Relaxed point defects in GeSe2 (P21/c)

Each is one defect in a periodic cell, named by the atoms that it adds and removes. Nearby atoms may have rearranged, and its site needn't be the most stable one. Unless it was free, the lattice is the bulk crystal's, which may come from another functional.

One interstitial Ge atom (Ge33Se64, charge +2), relaxed in r2SCAN+rVV10:
97
Lattice="6.8355 0 11.8552 7.2359 0 -11.8234 0 16.9375 0" pbc="T T T"
Se 7.819 11.153 -10.582
Se 8.457 0.34 -9.661
Ge 6.088 16.897 -9.496
Ge 6.003 10.967 -9.071
Ge 8.427 2.431 -8.591
Ge 8.309 8.469 -8.181
Se 5.966 8.808 -8.061
Se 6.082 12.61 -7.386
Se 5.292 16.347 -7.327
Se 6.62 2.748 -7.129
Se 8.855 6.427 -7.064
Se 9.523 10.23 -7.141
Se 5.356 10.424 -4.73
Se 11.15 14.017 -4.684
Se 4.107 14.128 -4.666
Se 7.689 14.206 -4.709
Se 4.703 6.611 -4.573
Se 8.989 0.541 -4.498
Se 8.085 4.255 -4.358
Se 8.232 8.067 -3.723
Se 11.765 3.018 -3.596
Ge 5.892 8.453 -3.546
Ge 2.243 2.685 -3.443
Ge 9.434 2.568 -3.345
Ge 5.901 14.405 -3.176
Ge 9.373 13.679 -3.142
Ge 2.368 13.792 -3.098
Se 4.587 2.921 -3.038
Ge 11.745 5.238 -2.795
Ge 4.762 5.263 -2.667
Ge 8.221 5.926 -2.705
Ge 4.632 11.075 -2.558
Ge 11.662 11.058 -2.516
Se 9.331 11.453 -2.347
Se 2.31 11.567 -2.308
Ge 8.228 16.9 -2.311
Se 12.785 16.541 -2.153
Se 5.891 16.53 -2.114
Se 5.972 12.741 -1.513
Se 12.984 12.745 -1.462
Se 1.034 2.25 -1.383
Se 5.088 9.047 -1.384
Se 12.108 9.024 -1.362
Se 9.429 15.12 -1.274
Se 8.737 1.968 -1.16
Se 10.01 5.585 -1.221
Se 2.929 5.831 -1.166
Se 2.349 15.292 -1.228
Se 6.45 5.75 -1.112
Ge 3.019 3.388 -0.065
Se 7.618 11.178 1.202
Se 4.042 11.325 1.238
Se 12.445 14.891 1.216
Se 11.774 1.77 1.294
Se 11.089 11.31 1.255
Se 5.509 14.81 1.283
Se 4.882 1.609 1.369
Se 8.95 7.873 1.367
Se 8.164 4.1 1.529
Se 1.06 4.179 1.546
Se 1.902 7.916 1.46
Se 4.69 5.298 2.205
Se 8.371 0.311 2.333
Se 11.759 5.451 2.377
Ge 9.416 5.864 2.542
Ge 6.057 16.752 2.496
Ge 2.424 5.924 2.612
Ge 5.82 10.942 2.726
Ge 2.286 11.658 2.797
Ge 9.305 11.682 2.774
Ge 4.746 3.111 3.189
Ge 11.748 3.219 3.151
Ge 8.244 2.498 3.251
Ge 4.641 14.236 3.427
Ge 11.646 14.308 3.383
Ge 8.122 8.456 3.53
Se 2.292 13.898 3.565
Se 9.305 13.919 3.553
Se 5.776 8.773 3.685
Se 5.92 12.528 4.466
Se 9.285 10.225 4.628
Se 5.143 16.242 4.621
Se 2.957 2.846 4.718
Se 10.023 2.873 4.745
Se 8.659 6.472 4.699
Se 6.433 2.724 4.769
Se 5.216 10.492 7.138
Se 4.593 6.692 7.18
Se 7.508 14.301 7.192
Se 8.719 0.615 7.344
Se 8.084 4.506 7.316
Se 8.061 8.193 8.173
Ge 5.69 8.5 8.293
Ge 5.652 14.369 8.669
Ge 7.966 6.043 9.098
Ge 7.876 16.913 9.492
Se 6.217 5.683 10.622

One interstitial Ge atom (Ge33Se64, charge +3, atomic moments summing to 0.7 μB), loosely relaxed in r2SCAN+rVV10:
97
Lattice="6.8355 0 11.8552 7.2359 0 -11.8234 0 16.9375 0" pbc="T T T"
Se 7.765 11.192 -10.738
Se 8.418 0.399 -9.517
Ge 6.061 0.053 -9.431
Ge 5.973 10.975 -9.171
Ge 8.421 2.549 -8.511
Ge 8.36 8.511 -8.282
Se 6.012 8.859 -8.108
Se 5.981 12.639 -7.511
Se 9.578 10.356 -7.311
Se 5.147 16.346 -7.321
Se 8.891 6.555 -7.063
Se 6.634 2.758 -6.983
Se 5.339 10.363 -4.803
Se 4.065 13.968 -4.775
Se 7.694 14.182 -4.803
Se 11.119 14.014 -4.746
Se 4.823 6.548 -4.625
Se 9.058 0.586 -4.435
Se 8.238 4.307 -4.302
Se 8.31 8.109 -3.672
Ge 5.961 8.375 -3.623
Se 4.819 2.95 -3.426
Ge 5.858 14.503 -3.376
Ge 2.472 2.581 -3.293
Se 11.836 2.989 -3.346
Ge 9.498 2.598 -3.22
Ge 2.285 13.718 -3.218
Ge 9.367 13.67 -3.189
Ge 4.808 5.196 -2.688
Ge 11.841 5.258 -2.661
Ge 4.446 10.848 -2.684
Ge 8.302 5.962 -2.632
Ge 11.763 11.06 -2.612
Se 9.406 11.421 -2.462
Se 2.227 11.504 -2.31
Ge 8.175 16.919 -2.317
Se 5.796 16.543 -2.236
Se 6.112 12.57 -1.87
Se 5.06 8.936 -1.464
Se 12.968 12.817 -1.542
Se 12.235 9.065 -1.415
Se 2.25 15.116 -1.34
Se 9.261 15.052 -1.277
Se 1.634 1.956 -1.156
Se 3.019 5.568 -1.178
Se 8.623 1.946 -1.095
Se 10.079 5.679 -1.129
Se 6.489 5.756 -1.122
Ge 5.878 13.067 0.525
Se 4.055 11.285 1.14
Se 5.069 15.256 1.126
Se 7.562 10.964 1.194
Se 11.024 11.247 1.168
Se 12.422 15.035 1.161
Se 11.735 1.876 1.413
Se 1.923 7.906 1.38
Se 4.72 1.682 1.477
Se 8.958 7.867 1.451
Se 1.18 4.146 1.577
Se 8.202 4.16 1.569
Se 8.299 0.331 2.448
Se 4.775 5.538 2.424
Se 11.829 5.528 2.484
Ge 2.401 5.917 2.599
Ge 9.492 5.874 2.638
Ge 9.319 11.671 2.742
Ge 2.144 11.791 2.671
Ge 5.739 10.796 2.805
Ge 6.038 0.552 3.121
Ge 4.623 3.34 3.164
Ge 8.425 2.569 3.256
Ge 11.817 3.303 3.292
Ge 4.463 14.398 3.284
Ge 11.576 14.375 3.271
Se 9.212 13.926 3.392
Se 2.127 14.034 3.376
Ge 8.11 8.4 3.605
Se 5.708 8.669 3.737
Se 5.843 12.677 4.241
Se 9.134 10.303 4.646
Se 6.402 2.534 4.651
Se 4.932 16.193 4.747
Se 2.984 2.931 4.805
Se 8.641 6.435 4.793
Se 10.04 3.017 4.87
Se 7.465 14.167 7.034
Se 5.338 10.449 7.067
Se 8.87 0.582 7.339
Se 4.627 6.644 7.251
Se 7.993 4.26 7.503
Se 8.166 8.065 8.126
Ge 5.824 8.452 8.256
Ge 5.667 14.417 8.56
Ge 8.093 5.931 9.166
Ge 7.956 0.012 9.461
Se 5.606 16.587 9.503
Se 6.31 5.768 10.712

One interstitial Ge atom (Ge33Se64, charge +1, atomic moments summing to 0.6 μB), relaxed in r2SCAN+rVV10:
97
Lattice="6.8355 0 11.8552 7.2359 0 -11.8234 0 16.9375 0" pbc="T T T"
Se 7.789 11.166 -10.642
Se 8.455 0.324 -9.606
Ge 6.083 16.916 -9.475
Ge 5.977 10.976 -9.131
Ge 8.475 2.442 -8.575
Ge 8.283 8.486 -8.173
Se 5.936 8.818 -8.121
Se 6.045 12.617 -7.448
Se 5.238 16.334 -7.33
Se 6.658 2.782 -7.115
Se 9.444 10.295 -7.149
Se 8.794 6.468 -7.01
Se 11.049 13.899 -4.756
Se 7.631 14.197 -4.752
Se 5.509 10.485 -4.748
Se 4.038 14.091 -4.73
Se 4.836 6.679 -4.615
Se 9.05 0.55 -4.48
Se 8.206 4.266 -4.326
Se 8.367 8.084 -3.708
Ge 6.028 8.507 -3.57
Se 11.841 2.963 -3.447
Ge 2.293 2.6 -3.33
Ge 9.498 2.552 -3.28
Ge 9.296 13.643 -3.174
Ge 2.281 13.664 -3.19
Ge 5.823 14.431 -3.244
Se 4.642 3.002 -2.978
Ge 11.811 5.21 -2.711
Ge 4.803 5.361 -2.681
Ge 8.307 5.944 -2.679
Ge 4.671 11.087 -2.598
Ge 11.597 11.024 -2.545
Se 2.325 11.408 -2.455
Se 9.258 11.423 -2.355
Ge 8.182 16.894 -2.34
Se 5.826 16.584 -2.241
Se 12.919 12.718 -1.526
Se 5.894 12.823 -1.528
Se 12.099 9.001 -1.392
Se 5.214 9.091 -1.412
Se 2.181 15.05 -1.289
Se 9.306 15.071 -1.296
Se 1.252 2.262 -1.192
Se 10.057 5.58 -1.158
Se 3.032 6.075 -1.197
Se 8.698 1.931 -1.134
Se 6.508 5.812 -1.121
Ge 3.155 3.558 -0.12
Se 7.584 11.167 1.168
Se 3.997 11.304 1.199
Se 11.044 11.297 1.215
Se 12.427 14.938 1.185
Se 11.778 1.794 1.321
Se 5.488 14.889 1.264
Se 4.884 1.707 1.397
Se 8.94 7.853 1.41
Se 1.964 7.925 1.514
Se 8.151 4.088 1.588
Se 1.212 4.208 1.578
Se 8.361 0.298 2.386
Se 11.758 5.465 2.435
Se 4.806 5.432 2.494
Ge 6.022 16.816 2.522
Ge 9.409 5.849 2.599
Ge 2.494 5.951 2.71
Ge 5.779 10.939 2.683
Ge 9.269 11.674 2.743
Ge 2.24 11.676 2.754
Ge 11.76 3.226 3.193
Ge 8.263 2.479 3.31
Ge 4.79 3.168 3.254
Ge 11.608 14.321 3.336
Ge 4.603 14.267 3.382
Se 2.25 13.924 3.492
Se 9.266 13.918 3.497
Ge 8.097 8.45 3.56
Se 5.746 8.782 3.675
Se 5.852 12.528 4.413
Se 9.251 10.248 4.623
Se 5.087 16.237 4.63
Se 8.618 6.467 4.746
Se 6.457 2.666 4.837
Se 2.995 2.807 4.758
Se 10.048 2.869 4.792
Se 5.124 10.444 7.099
Se 7.428 14.094 7.073
Se 4.579 6.611 7.22
Se 8.776 0.551 7.401
Se 8.106 4.43 7.418
Se 8.027 8.17 8.096
Ge 5.667 8.469 8.26
Ge 5.593 14.3 8.554
Ge 8.019 6.05 9.125
Se 5.46 16.469 9.47
Ge 7.821 16.86 9.535
Se 6.275 5.743 10.68

Se in place of one Ge atom (Ge31Se65, charge +2), loosely relaxed in r2SCAN+rVV10:
96
Lattice="6.8355 0 11.8552 7.2359 0 -11.8234 0 16.9375 0" pbc="T T T"
Se 7.776 10.853 -10.478
Se 8.471 0.28 -9.455
Ge 6.105 0.008 -9.43
Ge 5.802 11.14 -9.195
Ge 8.44 2.455 -8.524
Se 8.337 8.392 -8.445
Se 5.998 12.685 -7.454
Se 5.177 16.409 -7.292
Se 8.85 6.421 -7.174
Se 9.688 9.997 -7.247
Se 6.624 2.73 -7.033
Se 7.653 14.264 -4.754
Se 5.498 10.493 -4.698
Se 4.078 14.095 -4.742
Se 11.122 14.073 -4.722
Se 8.982 0.641 -4.535
Se 4.769 6.714 -4.512
Se 8.182 4.395 -4.365
Se 8.317 8.142 -3.613
Se 11.805 3.007 -3.474
Ge 5.973 8.509 -3.493
Ge 2.432 2.636 -3.267
Ge 9.456 2.641 -3.342
Se 4.776 3.046 -3.323
Ge 2.309 13.74 -3.2
Ge 9.342 13.773 -3.181
Ge 5.844 14.471 -3.239
Ge 11.801 5.234 -2.69
Ge 4.767 5.304 -2.621
Ge 8.26 5.985 -2.632
Ge 4.645 11.121 -2.57
Ge 11.654 11.094 -2.582
Ge 8.134 0.059 -2.384
Se 2.301 11.491 -2.448
Se 9.327 11.539 -2.387
Se 5.791 16.619 -2.242
Se 13.044 12.748 -1.571
Se 5.914 12.844 -1.536
Se 5.116 9.123 -1.358
Se 12.074 9.08 -1.383
Se 2.288 15.157 -1.319
Se 9.327 15.214 -1.321
Se 1.567 1.987 -1.151
Se 8.634 2.043 -1.198
Se 10.029 5.568 -1.145
Se 2.96 5.658 -1.082
Se 6.475 5.801 -1.08
Se 11.086 11.675 0.975
Se 7.583 11.14 1.095
Se 3.999 11.225 1.2
Se 5.37 14.921 1.207
Se 12.387 14.972 1.231
Se 11.83 1.809 1.33
Se 2.115 7.658 1.299
Se 8.968 7.759 1.276
Se 4.745 1.758 1.372
Se 1.168 4.034 1.538
Se 8.141 4.061 1.582
Se 8.264 0.3 2.31
Se 11.826 5.43 2.369
Ge 5.91 16.892 2.414
Se 4.866 5.383 2.491
Ge 9.488 5.769 2.522
Ge 9.324 11.833 2.499
Ge 2.534 5.656 2.568
Ge 5.824 10.998 2.678
Ge 2.29 11.609 2.797
Ge 11.797 3.213 3.219
Ge 8.245 2.454 3.312
Ge 4.793 3.143 3.271
Ge 4.553 14.33 3.349
Ge 8.22 8.357 3.419
Ge 11.544 14.424 3.373
Se 2.203 13.837 3.528
Se 9.194 13.926 3.539
Se 11.766 9.079 3.616
Se 5.992 8.94 3.881
Se 9.783 10.14 4.361
Se 5.821 12.588 4.392
Se 5.013 16.319 4.556
Se 8.751 6.459 4.687
Se 10.028 2.898 4.773
Se 2.957 2.966 4.786
Se 6.451 2.634 4.854
Se 5.211 10.453 7.093
Se 7.466 14.261 7.077
Se 4.574 6.661 7.256
Se 8.845 0.644 7.361
Se 8.06 4.389 7.51
Se 8.067 8.149 8.225
Ge 5.709 8.473 8.306
Ge 5.661 14.432 8.598
Ge 8.043 6 9.223
Ge 7.95 0.015 9.482
Se 5.605 16.579 9.594
Se 6.237 5.736 10.722

Se in place of one Ge atom (Ge31Se65, charge +1, atomic moments summing to 0.7 μB), loosely relaxed in r2SCAN+rVV10:
96
Lattice="6.8355 0 11.8552 7.2359 0 -11.8234 0 16.9375 0" pbc="T T T"
Se 7.872 10.967 -10.498
Se 8.436 0.26 -9.471
Ge 6.073 16.91 -9.438
Ge 5.914 11.056 -9.138
Se 8.173 8.552 -8.586
Ge 8.386 2.427 -8.524
Se 5.57 8.95 -8.09
Se 6.03 12.649 -7.425
Se 8.549 6.554 -7.274
Se 5.168 16.383 -7.291
Se 9.638 10.061 -7.192
Se 6.571 2.708 -7.032
Se 5.506 10.494 -4.689
Se 4.109 14.062 -4.72
Se 11.146 14.071 -4.706
Se 7.68 14.235 -4.734
Se 8.995 0.624 -4.551
Se 4.778 6.722 -4.551
Se 8.212 4.415 -4.412
Se 8.321 8.15 -3.601
Se 11.813 3.007 -3.512
Ge 5.975 8.504 -3.498
Ge 9.463 2.643 -3.384
Se 4.786 3.033 -3.435
Ge 2.446 2.616 -3.316
Ge 2.336 13.723 -3.182
Ge 9.373 13.761 -3.162
Ge 5.872 14.442 -3.215
Ge 11.797 5.235 -2.723
Ge 4.772 5.278 -2.688
Ge 8.263 5.979 -2.653
Ge 4.661 11.103 -2.552
Ge 11.679 11.091 -2.57
Ge 8.16 0.053 -2.391
Se 2.321 11.487 -2.403
Se 9.351 11.527 -2.37
Se 5.818 16.604 -2.24
Se 5.932 12.824 -1.503
Se 13.046 12.757 -1.544
Se 5.111 9.092 -1.358
Se 12.111 9.069 -1.392
Se 2.329 15.159 -1.314
Se 9.36 15.222 -1.312
Se 1.622 1.985 -1.18
Se 8.637 2.061 -1.234
Se 10.034 5.567 -1.17
Se 2.972 5.594 -1.142
Se 6.464 5.758 -1.123
Se 1.983 7.628 1.129
Se 11.13 11.562 1.09
Se 7.649 11.174 1.167
Se 12.379 14.928 1.238
Se 5.359 14.963 1.204
Se 4.722 1.82 1.346
Se 11.806 1.785 1.331
Se 8.964 7.801 1.331
Se 4.056 11.257 1.26
Se 1.058 4.004 1.548
Se 8.088 4.121 1.562
Se 8.231 0.342 2.291
Ge 5.88 0.008 2.39
Se 11.776 5.422 2.38
Se 4.674 5.462 2.527
Ge 2.324 5.735 2.531
Ge 9.439 5.805 2.553
Ge 5.88 10.997 2.726
Ge 9.378 11.724 2.662
Ge 2.348 11.639 2.859
Ge 11.753 3.205 3.212
Ge 8.189 2.503 3.271
Ge 4.703 3.205 3.251
Ge 4.576 14.355 3.359
Ge 11.567 14.369 3.397
Ge 8.252 8.422 3.504
Se 2.24 13.882 3.559
Se 9.235 13.898 3.568
Se 5.961 8.906 3.863
Se 9.699 10.124 4.444
Se 5.864 12.636 4.409
Se 5.005 16.371 4.537
Se 8.7 6.455 4.722
Se 6.397 2.714 4.812
Se 2.911 2.895 4.781
Se 9.973 2.884 4.75
Se 5.221 10.461 7.094
Se 7.495 14.239 7.092
Se 4.573 6.673 7.228
Se 8.841 0.613 7.336
Se 8.028 4.352 7.485
Se 8.084 8.125 8.196
Ge 5.728 8.471 8.288
Ge 5.689 14.424 8.612
Ge 8.044 5.97 9.189
Ge 7.983 0.003 9.476
Se 5.636 16.572 9.611
Se 6.234 5.731 10.69

Ge in place of one Se atom (Ge33Se63, charge -2), loosely relaxed in r2SCAN+rVV10:
96
Lattice="6.8355 0 11.8552 7.2359 0 -11.8234 0 16.9375 0" pbc="T T T"
Se 7.791 11.205 -10.739
Ge 6.204 16.925 -9.548
Ge 5.994 10.991 -9.203
Ge 8.481 2.428 -8.731
Ge 8.34 8.483 -8.295
Se 5.988 8.826 -8.225
Se 6.053 12.625 -7.525
Se 9.463 10.321 -7.258
Se 5.316 16.297 -7.344
Se 6.699 2.694 -7.109
Se 8.847 6.529 -7.078
Se 5.653 10.512 -4.783
Se 7.62 14.232 -4.809
Se 5.025 6.717 -4.717
Se 11.067 14.012 -4.724
Se 3.991 14.171 -4.739
Se 9.125 0.604 -4.52
Se 8.355 4.343 -4.391
Se 4.739 3.091 -3.604
Se 8.472 8.125 -3.627
Ge 6.123 8.505 -3.604
Se 11.949 2.975 -3.424
Ge 9.596 2.609 -3.317
Ge 5.809 14.5 -3.301
Ge 2.273 13.655 -3.176
Ge 9.27 13.702 -3.208
Ge 4.86 5.272 -2.838
Ge 11.898 5.228 -2.693
Ge 8.37 5.946 -2.667
Ge 4.743 11.101 -2.669
Ge 2.412 2.866 -2.624
Ge 11.571 11.019 -2.621
Se 2.384 11.362 -2.58
Ge 8.168 0.041 -2.412
Se 9.236 11.466 -2.42
Se 5.805 16.697 -2.413
Se 12.754 16.454 -2.14
Se 12.895 12.673 -1.562
Se 5.892 12.887 -1.58
Se 12.074 9.005 -1.461
Se 5.248 9.117 -1.468
Se 3.113 5.949 -1.364
Se 9.23 15.127 -1.331
Se 8.701 1.995 -1.195
Se 6.528 5.776 -1.206
Se 10.112 5.524 -1.146
Se 2.133 14.798 -1.131
Se 1.164 1.444 -0.184
Se 4.023 11.351 1.133
Se 12.255 14.95 1.112
Se 7.594 11.222 1.159
Se 11.016 11.272 1.186
Se 5.442 15.003 1.186
Se 11.606 1.75 1.398
Se 4.764 1.825 1.364
Se 2.009 7.906 1.408
Se 1.125 4.254 1.513
Se 8.992 7.843 1.452
Se 8.164 4.122 1.609
Ge 1.469 0.173 1.935
Se 8.272 0.365 2.329
Ge 5.927 0.032 2.426
Se 4.775 5.475 2.446
Se 11.77 5.423 2.54
Ge 2.43 5.874 2.598
Ge 9.441 5.836 2.662
Ge 5.78 10.994 2.654
Ge 2.238 11.703 2.658
Ge 9.284 11.691 2.75
Ge 8.261 2.523 3.342
Ge 11.759 3.147 3.275
Ge 4.741 3.248 3.259
Ge 4.566 14.361 3.297
Ge 11.606 14.367 3.288
Se 2.218 13.958 3.391
Se 9.264 13.911 3.537
Ge 8.098 8.444 3.575
Se 5.741 8.83 3.629
Se 5.793 12.616 4.361
Se 5.015 16.336 4.543
Se 9.231 10.265 4.631
Se 2.915 3.003 4.723
Se 6.42 2.708 4.825
Se 8.555 6.465 4.787
Se 10.004 2.883 4.87
Se 5.095 10.428 7.029
Se 7.413 14.149 7.112
Se 4.517 6.609 7.212
Se 7.964 4.285 7.509
Se 8.868 0.707 8.005
Se 8.009 8.175 8.012
Ge 5.67 8.448 8.192
Ge 5.605 14.364 8.616
Ge 8.09 6.011 9.028
Ge 7.89 16.797 9.949
Se 6.344 5.852 10.654

Ge in place of one Se atom (Ge33Se63, charge -1, atomic moments summing to 0.7 μB), loosely relaxed in r2SCAN+rVV10:
96
Lattice="6.8355 0 11.8552 7.2359 0 -11.8234 0 16.9375 0" pbc="T T T"
Se 7.793 11.212 -10.74
Ge 6.245 0.001 -9.708
Ge 5.998 10.99 -9.205
Ge 8.49 2.454 -8.8
Ge 8.352 8.514 -8.281
Se 5.996 8.827 -8.219
Se 6.078 12.634 -7.537
Se 5.471 16.333 -7.461
Se 6.703 2.658 -7.183
Se 9.46 10.361 -7.247
Se 8.87 6.551 -7.074
Se 5.585 10.468 -4.785
Se 11.065 13.995 -4.764
Se 7.62 14.235 -4.803
Se 4.008 14.184 -4.738
Se 4.921 6.661 -4.609
Se 9.068 0.605 -4.505
Se 8.264 4.333 -4.353
Se 8.41 8.109 -3.643
Ge 6.062 8.486 -3.572
Se 4.85 3.032 -3.354
Se 11.872 2.959 -3.402
Ge 9.521 2.603 -3.294
Ge 5.82 14.474 -3.282
Ge 2.278 13.687 -3.183
Ge 9.286 13.69 -3.223
Ge 2.5 2.709 -2.757
Ge 11.856 5.208 -2.663
Ge 4.852 5.282 -2.687
Ge 4.706 11.092 -2.663
Ge 8.332 5.953 -2.643
Ge 11.593 11.007 -2.64
Se 2.351 11.403 -2.553
Se 9.256 11.447 -2.456
Ge 8.17 0.011 -2.38
Se 5.814 16.639 -2.317
Se 12.721 16.461 -2.215
Se 12.91 12.672 -1.583
Se 5.901 12.847 -1.58
Se 12.071 9.007 -1.441
Se 5.189 9.109 -1.443
Se 9.273 15.105 -1.335
Se 8.67 1.975 -1.163
Se 3.064 5.748 -1.192
Se 2.124 14.882 -1.152
Se 10.078 5.55 -1.126
Se 6.532 5.831 -1.111
Se 1.102 1.65 -0.457
Se 12.284 14.923 1.046
Se 7.597 11.236 1.186
Se 11.017 11.269 1.191
Se 4.03 11.373 1.157
Se 5.434 14.994 1.185
Se 11.594 1.762 1.311
Se 4.781 1.85 1.342
Se 2.02 7.954 1.415
Se 1.096 4.324 1.525
Se 8.98 7.858 1.474
Se 8.161 4.13 1.615
Ge 1.531 0.303 1.689
Se 8.259 0.366 2.332
Ge 5.913 0.031 2.407
Se 4.782 5.492 2.427
Se 11.767 5.427 2.518
Ge 2.445 5.926 2.598
Ge 9.439 5.845 2.667
Ge 5.783 11.001 2.681
Ge 2.229 11.733 2.661
Ge 9.297 11.709 2.766
Ge 11.762 3.139 3.206
Ge 4.742 3.267 3.244
Ge 11.665 14.379 3.245
Ge 8.253 2.525 3.339
Ge 4.563 14.365 3.303
Se 2.215 13.985 3.41
Se 9.316 13.943 3.525
Ge 8.098 8.457 3.603
Se 5.742 8.835 3.659
Se 5.8 12.633 4.379
Se 4.988 16.364 4.523
Se 9.239 10.281 4.649
Se 2.902 2.98 4.683
Se 6.419 2.745 4.823
Se 10.031 2.86 4.831
Se 8.577 6.469 4.803
Se 5.165 10.382 7.034
Se 7.43 14.208 7.099
Se 4.578 6.578 7.237
Se 8.02 4.201 7.648
Se 8.887 0.648 7.888
Se 8.062 8.106 8.122
Ge 5.709 8.421 8.242
Ge 5.593 14.338 8.578
Ge 8.087 5.97 9.168
Ge 7.832 16.807 9.841
Se 6.291 5.798 10.715
